Relaxed structures from a DFT study of an interstitial O2 molecule in amorphous In-Ga-Zn oxide (In:Ga:Zn = 1:4:1)

They can include metastable forms and reference structures, such as a clean host or a free molecule. Learned potentials proposed many of the starting structures, and made any amorphous part.

A periodic cell (Ga48In12O104Zn12, charge -2), relaxed in HSE06:
176
Lattice="12.8658 0 0 0 12.8658 0 0 0 12.8658" pbc="T T T"
O 9.813 2.224 0.221
O 7.326 1.697 0.415
O 12.523 3.499 0.381
Ga 9.735 6.749 0.356
Ga 8.812 0.531 0.53
Ga 8.447 3.462 0.621
O 1.707 6.844 0.601
In 6.544 7.139 0.591
Zn 7.954 9.973 0.633
Ga 4.063 11.314 0.734
O 4.172 0.489 0.763
Zn 4.715 4.586 0.832
O 11.511 6.969 0.819
O 9.75 4.898 0.936
O 0.17 9.241 0.906
O 2.187 11.671 1.088
Ga 11.537 2.127 1.208
Ga 5.685 1.54 1.267
Zn 11.942 5.096 1.282
In 2.012 0.934 1.412
O 6.444 9.02 1.445
O 6.481 5.365 1.613
O 3.111 4.504 1.973
O 9.316 10.037 2.016
O 0.036 1.143 2.09
Ga 1.927 5.87 2.12
O 9.073 7.034 2.189
O 5.359 3.043 2.281
O 9.25 0.357 2.367
O 8.136 3.406 2.537
O 4.344 10.683 2.498
Ga 12.539 9.578 2.574
O 11.854 11.346 2.646
Ga 10.019 11.588 2.645
O 6.346 0.534 2.765
O 10.969 3.023 2.754
O 0.336 5.298 2.765
In 9.42 5.078 3.042
Ga 9.579 8.514 3.045
Ga 5.619 9.428 2.992
Zn 2.505 10.892 3.026
O 2.565 2.016 3.066
O 2.868 7.155 3.143
Ga 6.515 4.354 3.215
Ga 3.835 3.354 3.319
Ga 0 12.702 3.356
O 1.231 9.616 3.524
In 8.081 1.582 3.749
O 11.273 8.796 3.651
O 1.744 12.504 3.781
O 5.629 7.784 3.878
O 4.853 4.809 4.094
Ga 4.287 6.497 4.107
O 6.472 10.693 4.105
Ga 5.736 12.393 4.144
O 7.614 5.577 4.291
Ga 11.32 2.257 4.363
O 10.646 5.658 4.533
Ga 2.015 8.209 4.474
O 8.343 8.672 4.455
O 9.517 11.424 4.464
Ga 2.848 0.95 4.607
O 11.789 0.445 4.685
O 4.273 2.161 4.812
In 12.774 5.386 4.812
O 0.411 7.422 4.793
O 6.934 3.099 4.868
Ga 7.228 7.258 4.997
Ga 8.054 10.421 4.976
O 4.094 12.336 5.014
O 9.651 2.065 5.131
O 3.314 9.341 5.237
O 12.524 3.266 5.281
O 6.866 0.456 5.363
Ga 12.03 8.712 5.45
Ga 10.931 11.892 5.598
O 3.411 6.856 5.705
O 12.176 10.583 5.745
Ga 5.789 2.01 5.807
O 1.772 4.795 5.909
Zn 7.681 4.473 6.06
Ga 3.516 10.97 6.144
O 1.931 1.502 6.191
Ga 10.209 6.034 6.326
Ga 1.104 3.173 6.405
O 8.474 6.789 6.541
O 6.127 7.577 6.473
O 10.643 8.07 6.471
Ga 4.429 8.308 6.521
O 1.809 11.504 6.647
O 8.074 10.617 6.772
O 9.431 4.341 6.878
O 11.979 5.784 6.85
Ga 9.768 2.541 6.954
O 0.48 8.627 6.98
Zn 8.037 12.73 7.036
O 4.837 10.097 7.081
O 10.193 12.557 7.094
Ga 2.722 5.897 7.215
Zn 9.095 8.845 7.2
Ga 0.505 10.384 7.434
O 5.265 2.245 7.523
O 6.503 5.005 7.516
Ga 1.905 0.281 7.564
O 8.311 1.7 7.679
Ga 12.716 7.127 7.843
O 11.289 2.043 7.867
Ga 7.175 6.744 7.915
O 3.587 4.484 8.107
O 3.763 7.547 8.065
O 6.426 12.524 8.191
O 0.956 3.264 8.256
O 3.541 12.581 8.28
In 6.45 10.455 8.352
Ga 11.47 12.849 8.399
Ga 5.403 3.927 8.487
O 1.406 6.356 8.502
O 7.633 8.651 8.501
O 11.993 10.911 8.515
O 0.502 0.34 8.696
Ga 5.089 0.853 8.838
Ga 12.087 3.248 8.988
O 1.865 10.019 8.96
Ga 2.546 3.471 9.241
O 11.688 7.673 9.287
Ga 2.987 8.573 9.336
Ga 8.059 1.665 9.493
O 11.136 4.73 9.481
O 3.562 2.023 9.646
O 7.886 6.398 9.601
Ga 3.039 11.357 9.609
O 6.451 2.55 9.739
O 4.262 9.963 9.845
O 10.966 0.177 10.133
O 9.329 2.829 10.128
O 5.291 4.765 10.2
In 11.909 9.649 10.214
In 8.961 4.815 10.315
Ga 11.532 6.242 10.435
O 6.874 10.424 10.443
Zn 1.641 6.125 10.475
O 5.267 0.176 10.621
O 8.217 0.192 10.551
O 12.508 2.405 10.63
In 8.188 8.413 10.562
O 9.851 9.815 10.646
O 3.115 7.363 10.721
O 1.994 4.193 10.839
Zn 4.908 6.486 10.843
In 0.279 0.249 10.883
Zn 9.742 11.728 11.045
O 2.396 12.261 11.05
Zn 10.586 1.839 11.21
Ga 6.104 3.504 11.291
O 6.041 8.05 11.341
O 0.592 8.645 11.301
Ga 6.782 12.113 11.313
O 9.948 6.364 11.354
Ga 5.236 9.713 11.406
O 12.69 11.215 11.41
In 3.697 1.203 11.575
O 0.05 5.988 11.55
Ga 0.779 3.281 11.852
O 7.641 4.258 11.992
O 1.71 1.681 12.326
In 1.359 10.356 12.428
O 4.896 2.855 12.496
O 5.538 11.159 12.527
O 3.452 9.651 12.597
O 11.645 0.639 12.687
Zn 3.238 7.71 12.744
O 8.375 8.012 12.673
O 8.111 11.754 12.736
Ga 0.138 7.574 12.779
O 10.54 12.574 12.834
O 4.654 6.373 12.853
